Relaxed point defects in ZnMg3Te4 (I-42m)

Each is one defect in a periodic cell, named by the atoms that it adds and removes. Nearby atoms may have rearranged, and its site needn't be the most stable one. Unless it was free, the lattice is the bulk crystal's, which may come from another functional.

One Te vacancy (Mg18Te23Zn6, charge +2), relaxed in r2SCAN:
47
Lattice="3.1925 -9.5776 -6.3692 3.1925 9.5776 -6.3692 9.5776 -3.1925 6.3692" pbc="T T T"
Mg 6.37 -3.223 -9.634
Mg 9.958 -0.375 -9.119
Mg 6.029 3.582 -9.141
Te 4.702 -4.717 -7.942
Te 7.963 -1.72 -7.888
Te 4.704 1.592 -7.897
Mg 6.821 -5.955 -6.766
Zn 3.243 -3.117 -6.374
Zn 9.604 -3.198 -6.347
Mg 6.398 0.009 -6.327
Mg 12.781 0 -6.324
Zn 9.568 3.178 -6.306
Mg 6.362 6.37 -6.307
Te 14.379 -4.742 -4.833
Te 4.732 -1.627 -4.806
Te 11.104 -1.625 -4.839
Te 8.059 1.635 -4.815
Te 4.73 4.682 -4.825
Te 8.09 -4.691 -4.737
Mg 9.638 -6.411 -3.185
Mg 12.713 -3.176 -3.217
Mg 6.37 -3.138 -3.178
Mg 3.168 0.034 -3.221
Mg 9.588 0.005 -3.158
Mg 6.417 3.163 -3.204
Te 11.176 -11.212 -1.604
Te 11.249 -4.85 -1.553
Te 1.566 -1.585 -1.591
Te 4.864 1.502 -1.557
Te 11.27 1.544 -1.56
Te 7.911 4.852 -1.559
Te 7.963 -7.876 -1.503
Te 4.894 -4.807 -1.493
Te 7.925 -1.529 -1.542
Zn 12.351 5.967 -0.451
Mg 9.571 -3.204 -0.032
Zn 6.448 0.018 0.004
Zn 12.743 -0.023 0.005
Mg 9.552 3.153 -0.04
Te 11.288 -7.923 1.491
Te 7.928 -4.84 1.531
Te 11.211 -1.557 1.519
Te 4.823 -1.501 1.503
Te 7.945 1.527 1.548
Mg 9.57 -6.411 3.107
Mg 6.343 -3.216 3.112
Mg 9.602 -0.03 3.142

One Te vacancy (Mg18Te23Zn6, charge -2), relaxed in r2SCAN:
47
Lattice="3.1925 -9.5776 -6.3692 3.1925 9.5776 -6.3692 9.5776 -3.1925 6.3692" pbc="T T T"
Mg 6.392 -3.264 -9.448
Te 8.119 -1.476 -8.128
Te 4.768 1.663 -7.926
Te 4.837 -4.916 -7.748
Zn 9.572 -3.069 -6.485
Zn 3.26 -3.25 -6.383
Mg 6.435 -0.012 -6.429
Zn 3.233 3.173 -6.358
Mg 6.279 -6.774 -5.859
Zn 15.436 -2.295 -5.323
Te 8.083 -4.692 -4.919
Te 11.197 -1.66 -4.863
Te 4.79 -1.649 -4.851
Te 14.394 -4.891 -4.755
Te 8.065 1.642 -4.825
Te 4.762 4.732 -4.825
Mg 6.239 -9.04 -3.677
Mg 3.33 -6.789 -3.585
Mg 9.566 -6.362 -3.225
Mg 6.4 -3.267 -3.221
Mg 12.83 -3.24 -3.18
Mg 9.627 -0.033 -3.217
Mg 6.368 3.162 -3.175
Mg 3.189 -0.082 -3.144
Te 4.804 -5.011 -1.715
Te 11.238 -11.266 -1.576
Te 7.941 -7.945 -1.59
Te 7.943 -1.581 -1.576
Te 11.259 1.524 -1.566
Te 7.93 4.861 -1.583
Te 11.253 -4.88 -1.537
Te 1.518 -1.485 -1.489
Te 4.809 1.545 -1.521
Mg 3.181 -3.238 -0.178
Mg 9.671 -9.547 -0.054
Zn 6.413 -6.391 -0.076
Mg 9.596 -3.22 0.013
Zn 6.337 -0.058 -0.042
Mg 9.563 3.165 -0.011
Te 7.909 -4.855 1.541
Te 4.737 -1.535 1.474
Te 7.907 1.495 1.527
Te 11.298 -7.92 1.568
Te 11.248 -1.555 1.555
Mg 6.348 -3.116 3.129
Mg 9.672 -6.332 3.223
Mg 9.59 -0.003 3.227

One Te vacancy (Mg18Te23Zn6, charge +1, atomic moments summing to 0.3 μB), relaxed in r2SCAN:
47
Lattice="3.1925 -9.5776 -6.3692 3.1925 9.5776 -6.3692 9.5776 -3.1925 6.3692" pbc="T T T"
Mg 6.398 -3.211 -9.662
Mg 9.97 -0.388 -9.166
Mg 5.676 4.035 -8.74
Te 4.711 -4.69 -7.988
Te 7.971 -1.715 -7.888
Te 4.73 1.587 -7.912
Mg 6.808 -5.964 -6.813
Mg 6.321 6.241 -6.471
Zn 9.599 -3.219 -6.354
Mg 6.391 0.019 -6.335
Mg 12.78 0.025 -6.319
Zn 9.632 3.188 -6.272
Te 8.076 -4.704 -4.767
Te 14.378 -4.731 -4.839
Te 4.727 -1.638 -4.822
Te 11.098 -1.635 -4.844
Te 8.072 1.629 -4.812
Te 4.719 4.65 -4.823
Mg 9.622 -6.416 -3.19
Mg 6.365 -3.156 -3.181
Mg 12.734 -3.157 -3.214
Mg 3.164 0.027 -3.227
Mg 9.589 -0.005 -3.153
Mg 6.418 3.158 -3.213
Te 11.12 -11.177 -1.633
Te 11.229 -4.826 -1.586
Te 4.878 1.485 -1.569
Te 7.919 4.842 -1.569
Te 7.965 -7.896 -1.516
Te 5.021 -4.884 -1.51
Te 1.563 -1.479 -1.519
Te 7.93 -1.548 -1.545
Te 11.257 1.527 -1.549
Zn 12.362 6.089 -0.406
Mg 9.561 3.152 -0.051
Zn 12.792 -6.312 -0.048
Mg 9.556 -3.228 -0.01
Zn 12.747 -0.066 -0.021
Zn 6.432 -0.023 0.013
Te 11.348 -7.951 1.431
Te 4.794 -1.587 1.448
Te 11.195 -1.568 1.522
Te 7.93 1.526 1.534
Te 8.024 -4.905 1.618
Mg 6.358 -3.246 3.08
Mg 9.59 -0.025 3.138
Mg 9.739 -6.486 3.211

One Te vacancy (Mg18Te23Zn6, charge -1, atomic moments summing to 0.3 μB), relaxed in r2SCAN:
47
Lattice="3.1925 -9.5776 -6.3692 3.1925 9.5776 -6.3692 9.5776 -3.1925 6.3692" pbc="T T T"
Zn 6.366 0.738 -11.861
Mg 6.378 -3.244 -9.493
Te 8.09 -1.519 -8.089
Te 4.741 1.64 -7.961
Te 4.817 -4.885 -7.782
Zn 9.586 -3.096 -6.472
Zn 3.225 -3.274 -6.358
Mg 6.399 -0.013 -6.422
Zn 3.208 3.182 -6.382
Mg 6.364 -6.66 -6.075
Te 8.071 -4.701 -4.902
Te 14.444 -4.758 -4.762
Te 4.753 -1.664 -4.846
Te 11.141 -1.645 -4.849
Te 8.032 1.644 -4.83
Te 4.743 4.73 -4.842
Mg 6.23 -9.264 -3.595
Mg 3.264 -6.764 -3.547
Mg 9.574 -6.373 -3.23
Mg 6.386 -3.25 -3.214
Mg 12.757 -3.247 -3.175
Mg 9.591 -0.007 -3.2
Mg 6.37 3.186 -3.184
Mg 3.172 -0.076 -3.147
Te 7.864 -7.927 -1.653
Te 4.778 -5.007 -1.733
Te 7.933 -1.578 -1.564
Te 11.246 1.544 -1.562
Te 7.937 4.858 -1.568
Te 11.269 -11.232 -1.469
Te 11.233 -4.904 -1.524
Te 4.84 1.519 -1.533
Te 1.5 -1.431 -1.429
Mg 3.175 -3.232 -0.158
Mg 9.563 -9.533 -0.077
Zn 6.36 -6.388 -0.068
Mg 9.586 -3.219 0.015
Zn 6.386 -0.036 -0.008
Mg 9.611 3.215 0.01
Te 7.9 -4.861 1.54
Te 11.249 -1.558 1.549
Te 4.787 -1.55 1.491
Te 7.95 1.52 1.539
Te 11.24 -7.962 1.567
Mg 6.402 -3.127 3.198
Mg 9.587 -0.025 3.229
Mg 9.659 -6.314 3.25

One Mg vacancy (Mg17Te24Zn6, charge -2), relaxed in r2SCAN:
47
Lattice="3.1925 -9.5776 -6.3692 3.1925 9.5776 -6.3692 9.5776 -3.1925 6.3692" pbc="T T T"
Zn 6.387 -0.004 -12.713
Mg 6.467 -3.15 -9.491
Mg 9.522 -0.069 -9.492
Mg 6.316 3.149 -9.48
Te 4.727 -4.723 -7.914
Te 7.972 -1.583 -7.837
Te 4.805 1.586 -7.831
Zn 9.526 -3.139 -6.466
Zn 3.261 3.152 -6.464
Mg 6.384 -6.387 -6.375
Mg 12.74 0 -6.353
Mg 6.39 6.355 -6.37
Zn 3.239 -3.138 -6.276
Zn 9.526 3.146 -6.289
Te 4.802 -1.581 -4.911
Te 7.968 1.579 -4.93
Te 4.733 -8.032 -4.805
Te 8.04 -4.731 -4.834
Te 14.424 -4.728 -4.79
Te 11.105 -1.668 -4.822
Te 4.723 4.731 -4.819
Mg 6.307 -3.15 -3.258
Mg 3.247 -0.069 -3.256
Mg 9.528 0.077 -3.268
Mg 6.459 3.137 -3.27
Mg 9.563 -6.373 -3.18
Mg 12.769 3.188 -3.181
Mg 9.579 6.37 -3.189
Mg 12.813 -3.102 -3.125
Te 7.918 -7.923 -1.551
Te 11.243 -4.851 -1.555
Te 4.864 -4.846 -1.556
Te 7.926 -1.537 -1.581
Te 4.847 1.542 -1.571
Te 11.215 1.542 -1.553
Te 7.926 4.828 -1.557
Te 11.228 -11.229 -1.543
Te 1.548 -1.532 -1.545
Mg 9.602 -3.171 -0.026
Zn 6.386 -0.008 -0.03
Mg 9.593 3.207 0.005
Te 7.951 -4.827 1.532
Te 4.845 -1.538 1.547
Te 11.244 -1.53 1.543
Te 7.923 1.54 1.545
Te 11.224 -7.937 1.556
Mg 9.598 -0.001 3.184

One Mg vacancy (Mg17Te24Zn6, charge -1, atomic moments summing to 0.6 μB), relaxed in r2SCAN:
47
Lattice="3.1925 -9.5776 -6.3692 3.1925 9.5776 -6.3692 9.5776 -3.1925 6.3692" pbc="T T T"
Mg 6.439 -3.164 -9.489
Mg 9.536 -0.037 -9.484
Mg 6.401 3.172 -9.486
Te 4.723 -4.739 -7.914
Te 4.762 1.639 -7.853
Te 8.001 -1.619 -7.825
Zn 3.208 -9.575 -6.361
Mg 6.391 -6.394 -6.383
Zn 9.554 -3.173 -6.397
Mg 12.756 -0.003 -6.35
Zn 3.21 3.171 -6.392
Mg 6.389 6.378 -6.369
Zn 3.23 -3.175 -6.302
Zn 9.535 3.167 -6.295
Te 4.793 -1.579 -4.966
Te 7.944 1.592 -4.973
Te 4.744 -8.039 -4.807
Te 8.039 -4.743 -4.827
Te 14.441 -4.732 -4.803
Te 11.12 -1.67 -4.799
Te 4.721 4.741 -4.819
Mg 6.346 -3.127 -3.274
Mg 3.249 -0.046 -3.265
Mg 9.512 0.07 -3.276
Mg 6.438 3.139 -3.269
Mg 9.564 -6.393 -3.181
Mg 9.573 6.38 -3.185
Mg 12.802 -3.184 -3.126
Te 4.884 -4.803 -1.561
Te 1.561 -1.524 -1.56
Te 7.919 -1.519 -1.583
Te 4.848 1.537 -1.578
Te 11.218 1.532 -1.566
Te 7.918 4.821 -1.564
Te 11.227 -11.233 -1.539
Te 7.922 -7.918 -1.528
Te 11.228 -4.872 -1.543
Mg 9.58 -3.178 -0.036
Zn 6.377 0.001 -0.021
Mg 9.591 3.201 0.008
Te 7.942 -4.827 1.54
Te 11.22 -1.541 1.542
Te 7.923 1.539 1.539
Te 11.239 -7.949 1.582
Te 4.838 -1.527 1.559
Mg 9.582 -6.379 3.191
Mg 9.578 -0.003 3.185

One Zn vacancy (Mg18Te24Zn5, charge -2), relaxed in r2SCAN:
47
Lattice="3.1925 -9.5776 -6.3692 3.1925 9.5776 -6.3692 9.5776 -3.1925 6.3692" pbc="T T T"
Mg 6.296 -3.162 -9.598
Te 8.048 -1.659 -7.95
Te 4.743 -4.762 -7.914
Te 4.731 1.66 -7.939
Zn 3.2 -3.24 -6.369
Zn 9.585 -3.178 -6.38
Mg 6.399 0.002 -6.416
Zn 3.195 3.191 -6.373
Mg 6.338 -6.444 -6.289
Te 4.704 -8.078 -4.855
Te 4.757 -1.652 -4.85
Te 8.05 -4.732 -4.822
Te 14.451 -4.706 -4.85
Te 11.132 -1.653 -4.819
Te 8.036 1.652 -4.821
Te 4.729 4.741 -4.826
Mg 6.352 -9.493 -3.233
Mg 3.286 -6.43 -3.232
Mg 9.583 -6.393 -3.174
Mg 12.815 -3.276 -3.227
Mg 6.384 -3.202 -3.187
Mg 3.148 -0.087 -3.153
Mg 9.599 0 -3.183
Mg 6.372 3.209 -3.18
Te 4.83 1.539 -1.565
Te 7.935 4.85 -1.55
Te 11.26 -11.265 -1.523
Te 7.934 -7.923 -1.521
Te 4.856 -4.842 -1.525
Te 11.224 -4.845 -1.519
Te 1.511 -1.511 -1.525
Te 7.928 -1.54 -1.542
Te 11.234 1.551 -1.549
Mg 9.641 -9.632 -0.073
Mg 3.133 -3.144 -0.08
Zn 6.413 -6.367 0.015
Mg 9.576 -3.194 0.043
Zn 6.341 -0.005 0.003
Mg 9.625 3.242 0.074
Te 11.237 -7.958 1.549
Te 4.812 -1.547 1.537
Te 7.911 1.541 1.524
Te 7.926 -4.844 1.59
Te 11.234 -1.531 1.568
Mg 9.676 -6.359 3.224
Mg 6.413 -3.096 3.224
Mg 9.492 -0.038 3.231

One Zn vacancy (Mg18Te24Zn5, charge -1, atomic moments summing to 0.6 μB), relaxed in r2SCAN:
47
Lattice="3.1925 -9.5776 -6.3692 3.1925 9.5776 -6.3692 9.5776 -3.1925 6.3692" pbc="T T T"
Mg 6.311 -3.139 -9.599
Te 4.752 -4.742 -7.911
Te 8.043 -1.65 -7.945
Te 4.733 1.654 -7.936
Zn 3.203 -3.223 -6.37
Zn 9.576 -3.181 -6.381
Mg 12.822 -0.051 -6.354
Mg 6.39 0 -6.4
Zn 3.2 3.195 -6.386
Mg 6.349 -6.435 -6.289
Te 4.688 -8.091 -4.893
Te 14.445 -4.683 -4.885
Te 8.05 -4.732 -4.819
Te 4.749 -1.659 -4.837
Te 11.124 -1.671 -4.807
Te 8.037 1.652 -4.826
Te 4.716 4.743 -4.823
Mg 6.335 -9.485 -3.221
Mg 3.289 -6.449 -3.216
Mg 9.584 -6.388 -3.169
Mg 12.815 -3.274 -3.213
Mg 6.388 -3.199 -3.183
Mg 3.178 -0.037 -3.178
Mg 9.59 0.001 -3.183
Mg 6.37 3.199 -3.186
Te 11.249 -11.273 -1.56
Te 1.511 -1.495 -1.561
Te 4.836 1.543 -1.553
Te 7.946 -7.94 -1.519
Te 11.229 -4.85 -1.524
Te 4.84 -4.831 -1.525
Te 7.927 -1.54 -1.543
Te 11.226 1.547 -1.548
Te 7.919 4.833 -1.541
Zn 6.4 -6.374 0.01
Mg 9.581 -3.193 0.019
Mg 3.138 -3.14 -0.015
Zn 6.364 0.002 -0.004
Mg 9.614 3.224 0.071
Te 11.245 -1.536 1.543
Te 11.262 -7.946 1.569
Te 7.927 -4.848 1.562
Te 4.827 -1.518 1.556
Te 7.915 1.522 1.556
Mg 9.624 -6.375 3.207
Mg 6.378 -3.174 3.197
Mg 9.575 -0.025 3.21

One interstitial Te atom (Mg18Te25Zn6, charge -2), loosely relaxed in r2SCAN:
49
Lattice="3.1925 -9.5776 -6.3692 3.1925 9.5776 -6.3692 9.5776 -3.1925 6.3692" pbc="T T T"
Mg 6.079 -3.118 -9.599
Mg 6.372 3.093 -9.574
Mg 9.614 -0.061 -9.509
Te 8.007 -1.714 -7.941
Te 4.683 1.572 -7.936
Te 5.012 -4.903 -7.538
Zn 3.238 -3.21 -6.364
Mg 6.419 -0.013 -6.403
Mg 6.236 6.304 -6.419
Zn 9.577 -3.169 -6.329
Mg 12.805 -0.034 -6.327
Mg 6.749 -6.481 -6.177
Te 14.791 -4.331 -5.192
Te 4.925 -7.987 -4.771
Te 4.813 -1.659 -4.831
Te 11.174 -1.698 -4.761
Te 8.043 1.639 -4.814
Te 4.614 4.734 -4.79
Te 8.277 -4.771 -4.656
Te 12.772 -6.316 -3.459
Mg 3.149 0.049 -3.415
Mg 12.797 -3.49 -3.193
Mg 6.376 -3.337 -3.245
Mg 9.574 -0.046 -3.155
Mg 6.377 3.229 -3.192
Mg 12.732 3.195 -3.178
Mg 9.942 -6.441 -3.085
Mg 9.538 6.447 -3.091
Te 11.299 -11.013 -1.698
Te 1.628 -1.502 -1.718
Te 4.781 1.484 -1.721
Te 7.851 -1.651 -1.643
Te 8 -7.931 -1.539
Te 4.799 -4.913 -1.549
Te 11.181 1.565 -1.524
Te 7.916 4.846 -1.49
Te 11.04 -4.624 -1.064
Zn 0.287 0.323 -0.262
Zn 6.102 -0.265 -0.232
Zn 6.404 -6.424 -0.02
Zn 12.739 -0.021 -0.036
Mg 9.548 3.201 0.171
Mg 9.351 -2.995 0.278
Te 7.518 1.231 1.213
Te 4.692 -1.71 1.52
Te 11.23 -7.949 1.604
Te 11.119 -1.326 1.618
Te 7.789 -4.854 1.653
Mg 9.538 0.45 3.152

One interstitial Te atom (Mg18Te25Zn6, charge -1, atomic moments summing to 0.6 μB), loosely relaxed in r2SCAN:
49
Lattice="3.1925 -9.5776 -6.3692 3.1925 9.5776 -6.3692 9.5776 -3.1925 6.3692" pbc="T T T"
Te 5.666 -0.621 -10.778
Mg 6.362 2.99 -9.554
Mg 6.221 -3.09 -9.499
Mg 9.571 -0.015 -9.528
Te 8.093 -1.681 -7.822
Te 4.639 1.652 -7.772
Te 4.87 -4.762 -7.653
Mg 6.377 -0.033 -6.35
Zn 9.582 3.117 -6.387
Mg 6.233 6.261 -6.421
Mg 6.736 -6.305 -6.338
Zn 9.649 -3.156 -6.296
Zn 3.214 -3.231 -6.238
Te 5.037 -7.849 -4.864
Te 11.247 -1.712 -4.77
Te 8.04 1.609 -4.806
Te 4.557 4.777 -4.779
Te 8.257 -4.723 -4.688
Te 4.765 -1.67 -4.745
Te 13.056 -6.065 -4.177
Mg 3.109 0.023 -3.284
Mg 6.334 3.223 -3.293
Mg 9.887 -6.407 -3.15
Mg 6.358 -3.348 -3.183
Mg 9.558 -0.13 -3.221
Mg 12.705 3.155 -3.196
Mg 12.763 -3.374 -3.068
Te 11.299 -11.075 -1.67
Te 4.824 1.498 -1.693
Te 7.996 -7.921 -1.558
Te 7.852 -1.65 -1.585
Te 1.523 -1.549 -1.633
Te 11.164 1.466 -1.601
Te 7.852 4.859 -1.61
Te 4.779 -4.959 -1.539
Te 11.142 -4.795 -1.201
Mg 9.12 2.794 -0.275
Zn 6.055 -0.302 -0.166
Zn 0.268 0.317 -0.231
Mg 9.617 -9.59 0.013
Zn 12.668 -0.005 0.06
Mg 9.435 -3.13 0.177
Te 7.494 1.182 1.38
Te 4.644 -1.728 1.539
Te 11.234 -7.993 1.643
Te 7.82 -4.881 1.604
Te 11.091 -1.424 1.631
Mg 9.588 0.425 3.128
Mg 6.377 -3.151 3.217

One interstitial Mg atom (Mg19Te24Zn6, charge +1, atomic moments summing to 0.4 μB), relaxed in r2SCAN:
49
Lattice="3.1925 -9.5776 -6.3692 3.1925 9.5776 -6.3692 9.5776 -3.1925 6.3692" pbc="T T T"
Mg 6.508 -3.207 -9.565
Te 4.774 -4.778 -7.881
Te 8.063 -1.655 -7.909
Te 4.753 1.666 -7.918
Zn 9.604 -3.195 -6.385
Mg 6.413 0.012 -6.39
Mg 6.48 -6.476 -6.293
Zn 3.209 -3.204 -6.262
Te 11.123 -1.646 -4.851
Te 4.748 4.706 -4.85
Te 4.761 -8.032 -4.804
Te 8.062 -4.715 -4.845
Te 14.47 -4.718 -4.85
Te 4.773 -1.643 -4.846
Te 8.046 1.652 -4.835
Mg 6.399 -9.597 -3.195
Mg 3.218 -6.378 -3.185
Mg 9.483 -6.399 -3.198
Mg 12.784 -6.397 -3.227
Mg 6.386 -3.214 -3.202
Mg 12.785 -3.097 -3.204
Mg 3.197 -0.022 -3.217
Mg 9.584 0.002 -3.214
Mg 6.394 3.177 -3.205
Mg 9.57 6.37 -3.202
Te 11.225 -11.245 -1.564
Te 4.865 -4.851 -1.556
Te 1.581 -1.566 -1.586
Te 7.94 -1.562 -1.592
Te 4.84 1.524 -1.588
Te 11.249 1.525 -1.577
Te 7.917 4.84 -1.562
Te 7.919 -7.941 -1.542
Te 11.21 -4.826 -1.513
Zn 6.307 -0.108 -0.087
Zn 0.112 0.046 -0.079
Mg 9.592 3.186 -0.096
Mg 9.591 -9.583 -0.025
Zn 6.38 -6.39 -0.014
Mg 3.204 -3.214 -0.021
Zn 12.778 0.009 -0.025
Mg 9.487 -3.146 0.071
Te 11.23 -7.948 1.544
Te 4.822 -1.578 1.542
Te 11.253 -1.552 1.503
Te 7.909 1.504 1.508
Te 7.911 -4.872 1.552
Mg 9.595 -6.385 3.168
Mg 9.586 -0.116 3.159

Mg in place of one Te atom (Mg19Te23Zn6, charge +2), relaxed in r2SCAN:
48
Lattice="3.1925 -9.5776 -6.3692 3.1925 9.5776 -6.3692 9.5776 -3.1925 6.3692" pbc="T T T"
Mg 6.669 0.292 -10.018
Mg 6.361 -3.321 -9.591
Te 7.983 -1.635 -8
Te 4.769 1.62 -8.003
Te 4.691 -4.744 -7.894
Mg 6.708 -6.091 -6.644
Zn 9.615 -3.206 -6.362
Zn 3.213 -3.144 -6.326
Mg 6.386 0.006 -6.32
Mg 6.403 6.383 -6.321
Te 11.097 -1.612 -4.869
Te 4.733 4.681 -4.864
Te 14.345 -4.786 -4.811
Te 8.067 -4.666 -4.767
Te 4.738 -1.627 -4.803
Te 8.061 1.661 -4.849
Mg 9.619 -6.376 -3.177
Mg 12.629 -3.18 -3.192
Mg 3.189 0.033 -3.199
Mg 9.56 0.007 -3.195
Mg 6.396 3.155 -3.22
Mg 6.466 -9.484 -3.132
Mg 3.292 -6.285 -3.133
Mg 6.382 -3.122 -3.148
Te 11.258 1.54 -1.594
Te 7.895 4.856 -1.576
Te 11.236 -11.19 -1.536
Te 7.96 -7.857 -1.511
Te 11.237 -4.853 -1.515
Te 4.907 -4.802 -1.502
Te 1.585 -1.533 -1.526
Te 7.943 -1.515 -1.525
Te 4.878 1.502 -1.54
Zn 12.587 6.202 -0.212
Mg 9.484 3.091 -0.109
Mg 9.601 -9.532 0.028
Mg 9.553 -3.206 -0.001
Zn 6.418 -0.024 0.037
Zn 12.715 0.011 -0.016
Zn 6.424 -6.342 0.051
Te 11.242 -1.56 1.507
Te 11.312 -7.94 1.56
Te 7.939 -4.82 1.602
Te 4.81 -1.481 1.571
Te 7.93 1.527 1.568
Mg 9.614 -0.032 3.143
Mg 9.628 -6.38 3.17
Mg 6.367 -3.157 3.188

Mg in place of one Te atom (Mg19Te23Zn6, charge +4), relaxed in r2SCAN:
48
Lattice="3.1925 -9.5776 -6.3692 3.1925 9.5776 -6.3692 9.5776 -3.1925 6.3692" pbc="T T T"
Mg 6.342 -3.414 -9.702
Mg 6.27 -0.118 -9.459
Mg 6.021 3.75 -9.079
Mg 10.109 -0.41 -9.02
Te 7.904 -1.682 -7.971
Te 4.754 1.566 -7.98
Te 4.703 -4.74 -7.94
Mg 6.79 -5.99 -6.724
Zn 3.276 -3.088 -6.414
Zn 9.802 -3.399 -6.191
Mg 6.422 0.033 -6.158
Te 14.385 -4.728 -4.897
Te 11.089 -1.539 -4.917
Te 4.805 4.674 -4.905
Te 4.725 -1.625 -4.8
Te 8.102 1.701 -4.809
Te 8.074 -4.667 -4.738
Mg 12.535 -3.161 -3.27
Mg 9.641 -6.401 -3.209
Mg 6.388 -3.085 -3.159
Mg 9.555 0.009 -3.17
Mg 3.211 0.068 -3.21
Mg 6.391 3.138 -3.198
Te 11.312 1.571 -1.659
Te 11.174 -11.167 -1.629
Te 11.246 -4.85 -1.567
Te 1.606 -1.573 -1.613
Te 7.929 4.887 -1.639
Te 7.985 -7.825 -1.495
Te 4.946 -4.763 -1.478
Te 7.937 -1.489 -1.532
Te 4.877 1.517 -1.532
Zn 12.369 5.992 -0.604
Mg 9.473 3.065 -0.213
Mg 9.571 -3.189 -0.072
Mg 9.644 -9.492 0.019
Mg 3.243 -3.141 0.043
Zn 6.475 0.053 0.018
Zn 6.424 -6.345 0.061
Zn 12.552 0.177 0.141
Te 11.348 -7.892 1.47
Te 7.967 -4.802 1.521
Te 11.234 -1.571 1.493
Te 4.84 -1.44 1.511
Te 7.986 1.565 1.537
Mg 9.642 -6.352 3.037
Mg 6.389 -3.16 3.047
Mg 9.621 -0.028 3.112

Mg in place of one Te atom (Mg19Te23Zn6, charge -2), relaxed in r2SCAN:
48
Lattice="3.1925 -9.5776 -6.3692 3.1925 9.5776 -6.3692 9.5776 -3.1925 6.3692" pbc="T T T"
Mg 6.402 0.03 -10.295
Mg 6.36 -3.393 -9.421
Te 8.066 -1.553 -8.127
Te 4.751 1.665 -8.04
Te 4.755 -4.883 -7.767
Mg 6.402 -0.006 -6.478
Zn 9.536 -3.147 -6.434
Zn 3.227 -3.266 -6.314
Zn 4.272 -8.654 -6.203
Mg 6.253 -6.703 -6.055
Te 8.04 -4.709 -4.886
Te 11.137 -1.653 -4.86
Te 4.78 -1.629 -4.86
Te 8.053 1.639 -4.885
Te 4.715 4.726 -4.885
Te 14.103 -5.077 -4.529
Mg 6.106 -8.684 -3.643
Mg 3.851 -6.684 -3.386
Mg 6.393 3.192 -3.266
Mg 9.522 -6.37 -3.183
Mg 6.4 -3.209 -3.197
Mg 3.203 -0.031 -3.17
Mg 9.564 -0.024 -3.229
Mg 12.583 -3.263 -3.071
Te 1.537 -1.532 -1.576
Te 11.222 1.53 -1.599
Te 4.865 1.591 -1.613
Te 7.906 4.89 -1.621
Te 11.282 -11.273 -1.519
Te 7.957 -7.941 -1.495
Te 4.883 -4.805 -1.484
Te 7.919 -1.539 -1.534
Te 11.125 -4.906 -1.391
Mg 9.476 3.136 -0.098
Mg 9.706 -9.583 -0.019
Zn 6.476 -6.339 0
Mg 3.18 -3.107 -0.034
Zn 12.738 -0.059 -0.039
Zn 6.278 -0.004 -0.034
Mg 9.509 -3.187 0.098
Te 7.854 1.523 1.52
Te 11.447 -8.102 1.647
Te 11.205 -1.527 1.577
Te 4.638 -1.32 1.586
Te 7.901 -4.827 1.67
Mg 9.722 -6.442 3.168
Mg 6.316 -2.982 3.17
Mg 9.509 0.016 3.231

Mg in place of one Te atom (Mg19Te23Zn6, charge -4), loosely relaxed in r2SCAN:
48
Lattice="3.1925 -9.5776 -6.3692 3.1925 9.5776 -6.3692 9.5776 -3.1925 6.3692" pbc="T T T"
Mg 6.224 0.385 -11.48
Mg 6.378 -3.145 -9.458
Te 8.098 -1.489 -8.035
Te 4.776 1.77 -8.031
Te 4.834 -4.643 -7.713
Mg 6.355 0.034 -6.471
Zn 9.492 -3.052 -6.378
Zn 3.208 3.103 -6.354
Zn 3.199 -3.11 -6.297
Mg 6.107 -6.541 -5.814
Te 8.099 -4.669 -4.797
Te 11.127 -1.581 -4.81
Te 4.751 -1.526 -4.753
Te 8.012 1.666 -4.834
Te 4.696 4.755 -4.776
Te 14.09 -4.974 -4.633
Mg 5.854 -9.095 -3.977
Mg 3.745 -6.686 -3.714
Mg 6.366 -3.216 -3.165
Mg 9.532 0.003 -3.178
Mg 12.811 3.064 -3.245
Mg 6.345 3.175 -3.163
Mg 9.541 -6.408 -3.146
Mg 12.692 -3.151 -3.082
Mg 9.548 6.404 -3.14
Mg 3.157 0.07 -2.96
Te 7.802 -7.982 -1.664
Te 4.821 -4.898 -1.573
Te 1.584 -1.761 -1.632
Te 7.934 -1.563 -1.493
Te 11.171 1.53 -1.52
Te 7.861 4.844 -1.509
Te 11.141 -11.372 -1.372
Te 11.135 -4.792 -1.439
Te 4.945 1.574 -1.399
Zn 1.89 0.799 -0.231
Mg 9.551 -9.507 -0.101
Zn 6.424 -6.394 -0.082
Mg 3.236 -3.227 0.003
Mg 9.386 3.053 0.033
Zn 6.389 -0.056 0.123
Mg 9.535 -3.169 0.156
Te 11.278 -7.971 1.493
Te 7.892 -4.901 1.602
Te 4.811 -1.574 1.604
Te 11.211 -1.526 1.674
Te 7.972 1.376 1.771
Mg 9.734 -0.176 3.645

Mg in place of one Te atom (Mg19Te23Zn6, charge +3, atomic moments summing to 0.2 μB), relaxed in r2SCAN:
48
Lattice="3.1925 -9.5776 -6.3692 3.1925 9.5776 -6.3692 9.5776 -3.1925 6.3692" pbc="T T T"
Mg 6.555 0.18 -9.718
Mg 6.36 -3.348 -9.629
Mg 9.837 -0.132 -9.314
Mg 6.266 3.479 -9.326
Te 7.942 -1.659 -7.967
Te 4.753 1.587 -7.966
Te 4.696 -4.74 -7.919
Mg 6.761 -6.03 -6.7
Zn 3.236 -3.123 -6.373
Zn 9.689 -3.269 -6.282
Mg 6.409 6.387 -6.333
Mg 6.394 0.008 -6.229
Te 11.102 -1.572 -4.879
Te 4.774 4.682 -4.859
Te 8.069 -4.66 -4.758
Te 14.384 -4.734 -4.82
Te 4.72 -1.638 -4.795
Te 8.085 1.675 -4.832
Mg 9.63 -6.38 -3.202
Mg 12.593 -3.163 -3.216
Mg 6.387 -3.107 -3.154
Mg 3.195 0.05 -3.204
Mg 9.568 0.017 -3.173
Mg 6.413 3.149 -3.201
Te 11.207 -11.18 -1.591
Te 1.593 -1.562 -1.57
Te 11.284 1.562 -1.599
Te 7.916 4.88 -1.59
Te 7.968 -7.837 -1.519
Te 11.239 -4.851 -1.542
Te 4.928 -4.792 -1.495
Te 7.945 -1.505 -1.531
Te 4.88 1.509 -1.543
Zn 12.411 6.029 -0.456
Mg 9.49 3.098 -0.127
Mg 9.603 -9.523 0.003
Mg 9.558 -3.205 -0.031
Zn 6.444 0.01 0.017
Zn 6.426 -6.349 0.055
Zn 12.665 0.088 0.063
Te 11.305 -7.919 1.499
Te 11.243 -1.566 1.493
Te 4.828 -1.482 1.52
Te 7.95 -4.819 1.569
Te 7.952 1.541 1.553
Mg 9.628 -6.378 3.113
Mg 6.373 -3.161 3.122
Mg 9.626 -0.03 3.12
